Relaxed crystal structures

Sr2PbO4 (Pbam), relaxed in PBE:
{"group": "Pbam", "cell": {"a": 6.217, "b": 10.249, "c": 3.552}, "sites": [["Sr", "4g", 0.0749, 0.3188, 0], ["Pb", "2b", 0, 0, 0.5], ["O", "4g", 0.2272, 0.0504, 0], ["O", "4h", 0.1332, 0.806, 0.5]]}

Sr3MoO6 (P21/c), relaxed in PBE:
{"group": "P2_1/n", "cell": {"a": 5.85, "b": 6.105, "c": 8.406, "beta": 89.81}, "sites": [["Mo", "2a", 0, 0, 0], ["Sr", "2d", 0, 0, 0.5], ["Sr", "4e", 0.5147, 0.9477, 0.2451], ["O", "4e", 0.1034, 0.0471, 0.2168], ["O", "4e", 0.7311, 0.1735, 0.0457], ["O", "4e", 0.1662, 0.2629, 0.9344]]}

SrTc2O8 (P-3m1), relaxed in PBE:
{"group": "P-3m1", "cell": {"a": 6.476, "c": 6.88}, "sites": [["Sr", "1a", 0, 0, 0], ["Tc", "2d", "1/3", "2/3", 0.2822], ["O", "2d", "1/3", "2/3", 0.5292], ["O", "6i", 0.1878, 0.8122, 0.1981]]}
